Relaxed point defects in C2B5N5 (P-1)

Each is one defect in a periodic cell, named by the atoms that it adds and removes. Nearby atoms may have rearranged, and its site needn't be the most stable one. Unless it was free, the lattice is the bulk crystal's, which may come from another functional.

One interstitial B atom (B91C36N90, charge +2, atomic moments summing to 0.6 μB), loosely relaxed in r2SCAN+rVV10:
217
Lattice="3.5873 6.4739 -6.5936 -3.5875 6.4816 6.5994 18.8705 2.1626 6.7569" pbc="T T T"
C 2.967 6.751 -4.976
C 4.175 6.048 -4.911
B 5.454 6.835 -4.91
B 7.95 6.862 -4.82
C 1.839 9.078 -1.659
C 1.847 10.488 -1.656
B 11.854 6.09 -1.55
C 1.843 6.201 -1.58
N 13.105 6.809 -1.576
B 13.103 8.249 -1.575
B 3.113 8.292 -1.572
B 15.6 8.251 -1.623
N 3.081 2.499 -1.546
B 5.62 3.932 -1.455
N 6.853 4.655 -1.469
B 4.348 6.083 -1.473
B 6.849 6.093 -1.472
B 9.352 6.092 -1.504
N 3.058 6.822 -1.531
N 5.58 6.812 -1.475
N 8.094 6.812 -1.491
N 10.601 6.81 -1.528
B 10.604 8.25 -1.525
B 5.612 8.255 -1.492
B 8.106 8.252 -1.491
N 4.362 8.972 -1.533
N 6.851 8.971 -1.493
N 9.351 8.969 -1.506
N 11.853 8.968 -1.548
B 4.346 10.409 -1.534
B 3.132 3.938 -1.449
N 4.36 4.65 -1.438
C 1.819 4.743 -1.401
B 0.619 4.419 -0.264
C 0.59 3.929 1.271
C -0.612 1.74 1.549
C 0.596 2.455 1.486
N 1.816 1.825 1.593
C -0.666 4.637 1.588
B 3.098 2.556 1.699
N 10.604 3.995 1.741
N 13.104 3.996 1.687
B 1.885 4.714 1.678
B 11.853 4.714 1.714
B 14.349 4.715 1.665
C -0.641 6.076 1.661
N 11.857 6.155 1.717
N 14.362 6.156 1.674
N 16.871 6.157 1.656
C 0.583 6.813 1.74
B 10.605 6.873 1.743
B 13.106 6.874 1.693
B 15.609 6.874 1.659
B 18.115 6.881 1.668
N 10.605 8.314 1.743
N 13.107 8.314 1.697
N 15.608 8.315 1.667
N 18.101 8.319 1.669
C -0.634 8.922 1.687
B 11.854 9.032 1.717
B 14.352 9.033 1.675
B 16.847 9.034 1.655
B 19.349 9.008 1.692
C -0.627 10.379 1.687
N 11.857 10.473 1.717
N 14.363 10.472 1.678
N 16.875 10.474 1.664
N 19.401 10.475 1.687
C 0.59 11.116 1.728
B 10.604 11.191 1.741
B 13.106 11.191 1.692
B 15.609 11.192 1.662
N 4.333 1.832 1.756
N 6.847 1.833 1.798
B 5.601 2.55 1.802
B 8.104 2.553 1.79
N 3.106 3.993 1.756
N 5.601 3.99 1.829
N 8.103 3.993 1.796
B 4.366 4.711 1.834
B 6.858 4.711 1.824
B 9.356 4.713 1.771
N 1.82 6.146 1.802
N 6.848 6.15 1.827
N 9.353 6.154 1.771
C 20.616 6.802 1.772
B 8.104 6.872 1.801
C 0.58 8.215 1.76
C 20.627 8.218 1.755
N 5.604 8.308 1.844
N 8.104 8.312 1.796
B 1.866 9.009 1.813
B 6.858 9.029 1.82
B 9.355 9.032 1.768
N 1.823 10.457 1.794
N 4.337 10.466 1.829
N 6.846 10.47 1.809
N 9.352 10.472 1.766
B 3.092 11.19 1.805
B 5.598 11.186 1.817
B 8.102 11.189 1.789
N 3.111 12.628 1.77
N 5.602 12.628 1.802
N 8.103 12.63 1.787
N 4.337 6.148 1.857
B 3.096 6.878 1.86
B 5.602 6.869 1.851
N 3.111 8.309 1.861
B 4.364 9.027 1.853
N 15.757 2.499 4.928
B 15.774 3.93 4.948
C 19.51 4.697 4.931
C -1.74 6.9 4.932
C -1.724 8.296 4.915
B 15.778 12.57 4.945
N 14.534 13.295 4.946
N 10.767 2.495 4.997
N 13.266 2.498 4.956
B 8.267 3.934 5.048
B 10.767 3.935 4.997
B 13.269 3.938 4.962
C 18.276 3.977 4.951
N -0.507 4.667 5.004
N 9.518 4.654 5.023
N 12.023 4.656 4.979
N 14.534 4.658 4.97
N 17.053 4.663 4.985
B -0.458 6.114 5.02
B 9.516 6.094 5.024
B 12.013 6.096 4.981
B 14.506 6.094 4.987
C 19.511 6.127 4.955
N 10.769 6.814 5.001
N 13.271 6.816 4.979
N 15.768 6.81 5.049
B 15.778 8.244 5.032
B 10.769 8.254 5.003
B 13.274 8.255 4.985
N 9.52 8.972 5.025
N 12.028 8.973 4.989
N 14.544 8.972 4.996
N 17.071 8.978 5.04
B 9.517 10.413 5.025
B 12.016 10.414 4.984
B 14.511 10.417 4.97
B 17.012 10.45 4.987
C 19.5 10.544 5.032
N 8.266 11.131 5.049
N 10.769 11.131 5.001
N 13.271 11.132 4.969
N 15.764 11.132 4.958
C 18.289 11.24 4.984
B 10.768 12.572 4.999
B 13.273 12.575 4.959
C 18.279 12.65 4.987
N 12.024 13.292 4.978
N 17.045 13.304 4.951
C 19.499 13.387 5.031
B 3.262 3.939 5.107
B 5.766 3.936 5.093
N 2.002 4.659 5.092
N 4.51 4.655 5.106
N 7.014 4.653 5.074
B 2.031 6.099 5.112
B 4.523 6.096 5.117
B 7.019 6.094 5.078
B 16.998 6.101 5.119
N 0.782 6.816 5.091
N 3.27 6.817 5.127
N 5.767 6.814 5.102
N 8.267 6.813 5.051
B 0.769 8.248 5.095
B 3.267 8.256 5.137
B 5.767 8.255 5.105
B 8.267 8.254 5.052
C 18.289 8.357 5.09
N 2.006 8.978 5.14
N 4.512 8.976 5.124
N 7.015 8.973 5.078
C 19.503 9.094 5.061
B 4.522 10.415 5.121
B 7.017 10.413 5.077
N 5.764 11.134 5.098
C 18.31 6.9 5.273
N 13.276 8.318 8.245
B 12.015 9.038 8.244
N 12.014 10.478 8.246
N 14.501 10.48 8.244
B 13.253 11.198 8.24
C 17.029 4.649 8.305
B 14.524 4.732 8.278
N 7.017 6.157 8.336
N 9.518 6.157 8.285
N 12.015 6.157 8.252
N 14.501 6.162 8.286
B 8.266 6.877 8.309
B 10.761 6.877 8.261
B 13.249 6.88 8.255
N 8.268 8.317 8.31
N 10.77 8.317 8.261
N 15.786 8.314 8.317
B 7.016 9.036 8.338
B 9.516 9.037 8.283
B 14.514 9.048 8.266
B 15.745 11.178 8.303
N 15.795 12.629 8.31
C 17.027 6.078 8.379
B 3.27 6.873 8.394
B 5.768 6.875 8.362
B 15.736 6.867 8.355
N 5.765 8.316 8.364
C 17.009 8.977 8.376
C 17.026 10.387 8.375
B 10.917 8.261 11.534
B 13.412 8.277 11.542
C 15.916 8.359 11.611
C 14.7 9.061 11.556

One interstitial B atom (B91C36N90, charge -2, atomic moments summing to 0.6 μB), loosely relaxed in r2SCAN+rVV10:
217
Lattice="3.5873 6.4739 -6.5936 -3.5875 6.4816 6.5994 18.8705 2.1626 6.7569" pbc="T T T"
C 3.007 6.716 -4.939
C 4.212 6.016 -4.833
B 5.489 6.805 -4.779
B 7.98 6.812 -4.735
C 1.854 9.069 -2.061
C 1.794 4.759 -1.622
C 1.806 6.164 -1.636
N 3.04 6.825 -1.566
N 13.062 6.85 -1.569
B 3.072 8.29 -1.636
B 13.061 8.291 -1.568
B 15.56 8.295 -1.624
N 3.034 2.523 -1.527
B 3.073 3.968 -1.545
B 5.563 3.957 -1.482
N 4.326 4.672 -1.48
N 6.815 4.681 -1.464
B 4.29 6.109 -1.499
B 6.796 6.123 -1.46
B 9.305 6.126 -1.49
B 11.81 6.13 -1.542
N 5.552 6.837 -1.454
N 8.06 6.842 -1.458
N 10.561 6.846 -1.509
B 5.56 8.284 -1.456
B 8.059 8.284 -1.457
B 10.56 8.287 -1.509
N 4.341 8.999 -1.495
N 9.315 9.004 -1.477
N 11.812 9.008 -1.536
B 4.296 10.438 -1.482
C 1.778 10.455 -1.493
N 6.821 9.001 -1.436
B 1.717 9.187 -0.477
B 1.903 8.972 1.234
C -0.58 1.702 1.636
N 16.913 6.093 1.637
B 15.664 6.81 1.649
C 0.625 8.163 1.65
N 15.646 8.251 1.643
N 18.138 8.255 1.629
B 16.901 8.97 1.64
C -0.576 10.334 1.642
N 16.91 10.409 1.639
C 0.629 2.445 1.723
C 0.624 3.856 1.738
N 10.649 3.934 1.74
N 13.148 3.933 1.682
C -0.587 4.559 1.679
B 11.899 4.651 1.712
B 14.402 4.651 1.663
C -0.592 6.017 1.698
N 1.871 6.092 1.74
N 11.9 6.093 1.714
N 14.404 6.093 1.661
C 0.623 6.765 1.711
B 10.648 6.811 1.748
B 13.155 6.81 1.689
B 18.177 6.819 1.656
C 20.678 6.753 1.737
N 3.171 8.249 1.686
C 20.671 8.17 1.73
N 13.148 8.252 1.69
C -0.581 8.862 1.666
B 11.9 8.97 1.721
B 14.402 8.969 1.67
B 19.398 8.957 1.677
N 11.898 10.411 1.719
N 14.402 10.41 1.668
N 19.428 10.408 1.674
C 0.647 11.078 1.739
B 10.645 11.129 1.746
B 13.153 11.128 1.694
B 15.662 11.128 1.658
N 1.868 1.782 1.8
N 6.893 1.776 1.825
B 3.125 2.51 1.829
B 5.634 2.497 1.84
B 8.141 2.493 1.796
N 3.159 3.943 1.832
N 8.15 3.934 1.802
B 1.903 4.655 1.774
B 4.399 4.661 1.846
B 6.895 4.655 1.828
B 9.396 4.652 1.772
N 6.897 6.094 1.84
N 9.399 6.093 1.78
B 3.131 6.841 1.762
B 5.635 6.815 1.847
B 8.143 6.812 1.81
N 8.15 8.253 1.816
N 10.649 8.252 1.75
B 4.382 8.962 1.782
B 6.89 8.97 1.832
B 9.395 8.97 1.78
N 1.864 10.43 1.792
N 4.379 10.415 1.805
N 6.891 10.413 1.82
N 9.396 10.412 1.777
B 3.107 11.139 1.834
B 5.622 11.127 1.822
B 8.136 11.129 1.797
N 5.647 12.573 1.848
N 8.146 12.572 1.799
N 4.384 1.781 1.856
N 5.652 3.936 1.851
N 4.389 6.095 1.854
N 5.653 8.253 1.858
N 3.155 12.584 1.887
N 13.215 2.542 4.94
N 15.701 2.543 4.903
B 15.743 3.975 4.928
N 14.483 4.703 4.933
N 16.999 4.701 4.944
B 14.475 6.143 4.95
N 15.713 6.858 4.944
B 15.74 12.613 4.939
N 14.479 13.339 4.931
N 16.984 13.348 4.919
N 10.721 2.538 4.996
B 10.728 3.98 5
B 13.235 3.983 4.951
C 18.242 4.027 4.993
N 9.475 4.695 5.028
N 11.977 4.699 4.974
B 9.474 6.137 5.03
B 11.976 6.141 4.982
B 16.971 6.151 4.968
C -1.798 6.932 5.008
N 10.723 6.856 5.005
N 13.221 6.859 4.962
C 18.247 6.937 5.006
C -1.793 8.328 4.999
B 10.729 8.298 5.007
B 13.239 8.3 4.971
B 15.752 8.296 4.968
C 18.254 8.347 5.019
N 9.475 9.013 5.03
N 11.978 9.016 4.984
N 14.486 9.019 4.961
N 17.004 9.02 4.985
B 9.474 10.454 5.029
B 11.976 10.457 4.984
B 14.477 10.46 4.964
B 16.982 10.479 5.001
C 19.475 10.545 5.028
N 10.723 11.175 5.002
N 13.22 11.177 4.961
N 15.712 11.176 4.959
C 18.243 11.273 5.01
B 10.728 12.616 5.003
B 13.234 12.618 4.958
C 18.231 12.694 4.977
N 11.975 13.336 4.974
C 19.423 13.429 5.041
B 3.215 3.968 5.139
B 5.72 3.971 5.107
B 8.224 3.975 5.056
N -0.533 4.695 5.106
N 1.972 4.688 5.137
N 4.475 4.688 5.126
N 6.976 4.692 5.084
C 19.452 4.77 5.066
B -0.518 6.128 5.082
B 1.976 6.126 5.127
B 4.472 6.129 5.111
B 6.972 6.133 5.077
C 19.454 6.213 5.066
N 0.739 6.841 5.124
N 3.23 6.846 5.125
N 5.727 6.849 5.098
N 8.225 6.853 5.056
B 0.704 8.274 5.097
B 3.211 8.286 5.108
B 5.717 8.29 5.089
B 8.222 8.294 5.053
N 1.963 9 5.127
N 4.471 9.007 5.109
N 6.973 9.01 5.077
C 19.466 9.081 5.057
B 4.469 10.447 5.11
B 6.971 10.451 5.076
N 5.725 11.167 5.104
N 8.224 11.171 5.055
N 12.055 6.095 8.248
N 13.318 8.254 8.249
N 12.057 10.415 8.244
C 17.08 4.603 8.326
B 14.582 4.663 8.264
C 17.076 6.013 8.349
N 7.059 6.097 8.337
N 9.559 6.096 8.283
N 14.544 6.097 8.252
B 8.31 6.814 8.309
B 10.813 6.813 8.265
B 13.309 6.814 8.254
B 15.798 6.804 8.319
N 15.827 8.248 8.326
N 8.31 8.256 8.307
N 10.812 8.255 8.258
B 7.059 8.974 8.336
B 9.565 8.973 8.282
B 12.072 8.973 8.252
B 14.579 8.98 8.294
N 14.546 10.417 8.271
B 13.312 11.134 8.251
B 15.804 11.119 8.337
N 15.843 12.569 8.285
B 3.302 6.814 8.417
B 5.806 6.814 8.363
N 5.809 8.256 8.366
C 17.07 8.916 8.403
C 17.074 10.325 8.421
B 10.88 8.305 11.523
B 13.373 8.32 11.524
C 15.857 8.374 11.65
C 14.647 9.105 11.566

One interstitial C atom (B90C37N90, charge +2), loosely relaxed in r2SCAN+rVV10:
217
Lattice="3.5873 6.4739 -6.5936 -3.5875 6.4816 6.5994 18.8705 2.1626 6.7569" pbc="T T T"
C 4.212 6.023 -4.681
C 3 6.713 -4.701
B 5.505 6.812 -4.71
B 8.012 6.838 -4.741
C 3.013 8.229 -4.648
C 2.138 9.164 -3.599
C 1.81 9.104 -2.1
C 1.784 6.199 -1.654
B 15.546 8.284 -1.654
C 1.793 10.565 -1.702
C 1.785 1.896 -1.556
C 1.776 4.798 -1.607
B 11.799 6.127 -1.552
N 13.05 6.844 -1.589
B 3.081 8.301 -1.608
B 13.048 8.285 -1.59
N 11.798 9.004 -1.554
N 3.017 2.556 -1.496
B 3.062 4.006 -1.506
B 9.298 6.131 -1.483
N 10.547 6.848 -1.518
N 3.013 6.87 -1.533
N 8.041 6.853 -1.453
B 10.549 8.288 -1.517
N 4.297 9.016 -1.462
N 9.295 9.009 -1.487
B 4.292 10.453 -1.51
B 5.558 3.982 -1.435
N 4.307 4.702 -1.438
N 6.798 4.699 -1.444
B 4.288 6.133 -1.448
B 6.795 6.138 -1.429
N 5.53 6.86 -1.42
B 5.557 8.297 -1.414
B 8.051 8.293 -1.45
N 6.794 9.015 -1.431
N 18.137 8.238 1.514
B 16.889 8.967 1.511
N 16.903 10.41 1.526
C 0.692 3.886 1.587
C -0.504 4.593 1.641
B 1.969 4.676 1.635
B 14.413 4.657 1.646
C -0.54 6.018 1.612
N 14.418 6.097 1.633
N 16.925 6.085 1.599
C 0.683 6.774 1.637
B 15.664 6.811 1.591
B 18.166 6.808 1.598
N 15.653 8.252 1.564
B 19.368 8.94 1.587
B 14.403 8.977 1.61
N 14.409 10.419 1.625
B 15.652 11.134 1.594
C 0.699 2.477 1.711
N 13.167 3.944 1.676
N 3.198 3.967 1.733
N 10.668 3.953 1.734
B 11.916 4.668 1.701
N 1.909 6.123 1.669
N 11.916 6.108 1.7
B 10.667 6.832 1.735
B 13.164 6.822 1.659
C 0.659 8.185 1.678
N 10.663 8.272 1.735
N 13.16 8.263 1.658
C -0.559 8.879 1.663
B 11.911 8.987 1.697
C -0.57 10.34 1.709
N 11.911 10.428 1.699
B 13.158 11.143 1.663
B 10.663 11.151 1.732
N 1.886 1.812 1.788
N 4.407 1.804 1.826
N 6.914 1.801 1.816
B 3.181 2.54 1.78
B 5.673 2.523 1.827
B 8.171 2.519 1.794
N 5.678 3.962 1.822
N 8.17 3.959 1.797
B 4.447 4.687 1.792
B 6.93 4.681 1.819
B 9.422 4.676 1.768
N 4.413 6.124 1.793
N 6.916 6.121 1.819
N 9.416 6.116 1.77
B 5.673 6.844 1.823
B 8.17 6.839 1.801
C 20.67 6.763 1.799
B 3.176 6.855 1.759
C 20.667 8.185 1.85
N 3.183 8.287 1.788
N 5.67 8.284 1.831
N 8.166 8.279 1.801
B 1.936 8.983 1.767
B 4.432 9.005 1.834
B 6.923 9.001 1.827
B 9.417 8.995 1.77
N 1.881 10.435 1.817
N 6.907 10.441 1.825
N 9.411 10.436 1.767
C 0.644 11.085 1.812
B 5.661 11.161 1.849
B 8.164 11.157 1.799
N 5.661 12.601 1.845
N 8.163 12.597 1.795
N 4.396 10.445 1.851
B 3.151 11.166 1.867
N 3.162 12.607 1.881
N 13.214 2.528 4.922
N 15.709 2.526 4.937
B 13.216 3.969 4.927
N 11.968 4.687 4.95
N 14.477 4.69 4.929
B 14.446 6.129 4.924
N 13.208 6.847 4.939
N 15.696 6.849 4.928
B 13.209 8.287 4.938
B 15.709 8.281 4.919
N 14.471 9.009 4.927
N 16.985 9.015 4.93
B 14.444 10.447 4.93
C 19.407 10.532 4.895
N 13.209 11.166 4.938
N 15.7 11.164 4.943
B 13.214 12.606 4.932
B 15.716 12.594 4.94
N 11.969 13.325 4.949
N 14.482 13.325 4.926
N 10.713 2.528 4.97
B 8.21 3.97 5.039
B 10.712 3.969 4.973
B 15.72 3.964 4.95
N -0.579 4.717 5.011
N 9.462 4.687 5.008
N 16.988 4.702 4.995
B 9.458 6.128 5.012
B 11.955 6.128 4.955
B 16.94 6.153 4.965
N 8.209 6.848 5.043
N 10.71 6.846 4.986
C 18.222 6.948 4.998
B 8.209 8.289 5.045
B 10.709 8.287 4.987
C 18.208 8.359 4.966
N 9.46 9.007 5.017
N 11.964 9.007 4.963
C 19.433 9.102 4.974
B 9.459 10.447 5.016
B 11.954 10.447 4.957
B 16.938 10.462 4.959
N 8.21 11.168 5.046
N 10.71 11.166 4.984
C 18.23 11.251 4.967
B 10.712 12.606 4.979
C 18.223 12.684 4.996
N 17.011 13.326 4.976
B 3.205 3.981 5.141
B 5.709 3.976 5.102
C 18.219 4.054 5.069
N 1.937 4.703 5.119
N 4.45 4.697 5.117
N 6.957 4.691 5.069
C 19.44 4.796 5.121
B 1.969 6.147 5.13
B 4.463 6.138 5.115
B 6.96 6.132 5.07
B -0.527 6.181 5.084
C 19.432 6.251 5.077
N 0.719 6.865 5.136
N 3.208 6.86 5.125
N 5.707 6.853 5.092
C -1.81 6.964 5.055
B 0.699 8.303 5.134
B 3.205 8.303 5.137
B 5.709 8.294 5.099
N 1.944 9.024 5.149
N 4.453 9.017 5.121
N 6.958 9.01 5.073
B 4.464 10.457 5.134
B 6.962 10.451 5.078
N 5.71 11.173 5.108
C 19.455 13.432 5.094
N 15.784 3.901 8.037
B 14.552 4.653 8.16
N 12.081 6.101 8.234
B 10.826 6.824 8.249
N 12.079 10.415 8.243
B 13.319 11.129 8.226
N 7.077 6.117 8.324
N 9.578 6.11 8.265
B 8.327 6.832 8.294
B 13.325 6.816 8.28
N 8.33 8.272 8.298
N 10.835 8.263 8.264
N 13.349 8.253 8.295
B 7.08 8.995 8.329
B 9.58 8.986 8.275
B 12.084 8.976 8.26
B 14.592 8.978 8.308
N 14.575 10.412 8.257
B 15.814 11.12 8.308
N 15.858 12.574 8.279
C 16.959 4.535 8.422
N 14.583 6.087 8.353
B 3.333 6.843 8.418
B 5.829 6.838 8.359
N 15.869 8.24 8.397
N 5.828 8.278 8.36
C 17.096 8.918 8.392
C 17.099 10.326 8.379
B 15.811 6.796 8.546
C 17.152 6.006 8.726
B 10.866 8.292 11.516
B 13.367 8.324 11.592
C 14.643 9.118 11.684
C 15.852 8.424 11.752

One interstitial C atom (B90C37N90, charge -2), loosely relaxed in r2SCAN+rVV10:
217
Lattice="3.5873 6.4739 -6.5936 -3.5875 6.4816 6.5994 18.8705 2.1626 6.7569" pbc="T T T"
C 3.006 6.676 -4.769
C 4.217 5.976 -4.667
C 3.009 8.133 -4.747
B 5.492 6.77 -4.609
B 7.987 6.784 -4.623
N 13.062 6.875 -1.654
B 15.568 8.314 -1.748
B 11.814 6.157 -1.588
B 13.067 8.317 -1.646
N 11.812 9.034 -1.589
C 1.784 1.908 -1.473
C 1.785 4.815 -1.454
C 1.789 6.229 -1.473
B 9.308 6.16 -1.455
N 10.56 6.876 -1.524
B 10.563 8.318 -1.522
N 9.312 9.037 -1.455
C 1.791 9.134 -1.464
C 1.791 10.544 -1.472
N 3.027 2.572 -1.366
B 3.056 4.024 -1.364
N 3.032 6.893 -1.358
N 8.057 6.879 -1.389
B 3.065 8.341 -1.357
B 8.06 8.321 -1.39
B 5.557 4.005 -1.312
N 4.318 4.723 -1.295
N 6.812 4.722 -1.337
B 4.287 6.158 -1.317
B 6.799 6.163 -1.339
N 5.548 6.883 -1.295
B 5.561 8.324 -1.297
N 4.322 9.042 -1.278
N 6.815 9.04 -1.327
B 4.287 10.478 -1.309
N 13.137 8.241 1.532
N 15.639 8.244 1.513
B 14.396 8.96 1.53
N 14.395 10.4 1.487
N 16.908 10.389 1.532
B 13.15 11.116 1.534
B 15.657 11.116 1.5
N 13.136 3.922 1.577
B 11.896 4.641 1.617
B 14.398 4.641 1.565
N 11.891 6.082 1.599
N 14.395 6.084 1.551
N 16.904 6.097 1.611
B 13.151 6.801 1.565
B 15.655 6.808 1.572
N 10.64 8.239 1.644
N 18.14 8.239 1.621
B 11.895 8.958 1.587
B 16.892 8.953 1.568
N 11.89 10.399 1.575
N 10.641 3.92 1.672
B 9.395 4.636 1.737
N 9.393 6.077 1.729
B 10.645 6.798 1.658
B 18.167 6.802 1.65
C -0.573 8.847 1.748
B 19.387 8.939 1.734
B 9.395 8.955 1.724
N 9.391 10.397 1.726
N 19.43 10.384 1.736
B 10.645 11.115 1.656
B 8.142 2.475 1.807
N 8.146 3.916 1.806
C -0.545 5.987 1.841
C 20.665 6.729 1.828
B 8.144 6.794 1.802
N 8.146 8.235 1.801
C -0.577 10.308 1.787
B 8.142 11.113 1.804
N 8.145 12.554 1.808
N 6.893 1.754 1.873
B 5.638 2.47 1.933
N 5.655 3.911 1.942
C -0.577 4.523 1.87
B 6.898 4.633 1.875
N 6.895 6.074 1.876
B 5.641 6.79 1.943
C 0.639 8.142 1.937
C 20.669 8.144 1.853
N 5.654 8.231 1.945
B 6.897 8.952 1.873
N 6.892 10.393 1.874
C 0.627 11.047 1.905
B 5.636 11.108 1.931
N 5.651 12.549 1.933
N 1.876 1.743 2.006
N 4.389 1.749 1.983
C 0.628 2.406 1.952
B 3.13 2.474 2.01
C 0.632 3.815 1.979
N 3.167 3.909 2.039
B 1.909 4.612 2.03
B 4.405 4.627 1.996
N 4.395 6.068 2.007
C 0.647 6.726 1.964
B 3.139 6.793 2.037
N 3.167 8.229 2.042
B 1.904 8.93 1.997
B 4.402 8.948 1.99
N 1.872 10.383 1.982
N 4.387 10.389 1.985
B 3.126 11.112 1.992
N 3.161 12.548 2.008
N 1.889 6.062 2.054
N 14.465 9.047 4.479
B 13.245 8.334 4.628
B 14.468 10.46 4.615
N 13.222 6.882 4.732
N 11.965 9.04 4.695
B 11.976 10.479 4.736
N 13.216 11.203 4.672
N 15.72 11.189 4.714
N 13.225 2.556 4.811
N 15.719 2.554 4.839
B 13.243 4 4.808
B 15.746 3.994 4.847
N 11.982 4.72 4.83
N 14.49 4.714 4.786
B 11.989 6.168 4.805
B 14.489 6.168 4.788
N 10.722 6.88 4.843
B 10.731 8.323 4.825
N 17.034 9.053 4.838
B 16.982 10.483 4.821
N 10.719 11.198 4.846
B 13.238 12.633 4.763
B 15.748 12.613 4.79
N 11.979 13.356 4.828
N 14.492 13.353 4.779
N 10.725 2.56 4.889
B 10.737 4.003 4.89
N 9.477 4.719 4.938
N 17.004 4.724 4.928
B 9.482 6.162 4.932
B 16.947 6.191 4.932
N 15.711 6.869 4.852
N 9.47 9.038 4.92
B 9.477 10.479 4.927
B 10.732 12.637 4.877
N 17.008 13.359 4.892
B 8.23 4.002 5.007
C 18.236 4.065 5.038
N 8.224 6.879 5
C 18.243 6.975 5.039
B 8.226 8.321 5.004
C 18.232 8.402 4.999
N 8.222 11.198 5.006
C 18.257 11.29 4.96
C 18.248 12.702 4.995
B 5.722 4.005 5.142
N 6.975 4.72 5.073
B 6.977 6.162 5.075
N 5.726 6.881 5.147
C -1.801 6.975 5.126
B 5.72 8.323 5.146
N 6.971 9.04 5.078
C 19.462 9.13 5.131
B 6.974 10.481 5.078
C 19.459 10.588 5.128
N 5.723 11.2 5.144
C 19.455 13.442 5.148
N -0.556 4.736 5.24
N 4.471 4.724 5.212
C 19.447 4.807 5.17
B -0.524 6.186 5.224
B 4.474 6.166 5.209
C 19.441 6.276 5.175
B 15.658 8.362 5.184
N 4.469 9.042 5.21
B 4.47 10.484 5.206
B 3.213 4.008 5.263
N 1.962 4.727 5.305
B 1.973 6.168 5.292
N 0.734 6.885 5.301
N 3.228 6.885 5.266
B 0.696 8.321 5.27
B 3.21 8.326 5.256
N 1.958 9.046 5.293
N 15.339 8.67 6.621
B 14.491 9.031 7.694
C 16.024 8.158 7.786
B 13.31 6.813 8.038
N 13.273 8.24 8.034
N 9.549 6.083 8.134
N 12.05 6.079 8.073
N 14.549 6.063 8.07
B 10.809 6.8 8.116
N 10.791 8.24 8.149
B 12.055 8.958 8.126
B 14.575 4.645 8.184
B 15.831 6.729 8.155
B 8.307 6.802 8.203
N 8.298 8.243 8.213
C 17.162 8.885 8.231
B 9.555 8.961 8.182
C 17.122 10.313 8.242
N 12.046 10.409 8.152
N 14.533 10.439 8.159
B 13.309 11.135 8.196
B 15.803 11.089 8.197
N 7.053 6.082 8.258
B 5.808 6.798 8.334
N 5.802 8.239 8.337
B 7.054 8.96 8.276
N 15.85 12.552 8.298
C 17.083 4.561 8.49
C 17.085 5.967 8.512
B 3.308 6.795 8.468
B 10.891 8.317 11.406
B 13.384 8.334 11.501
C 14.66 9.131 11.62
C 15.865 8.431 11.747
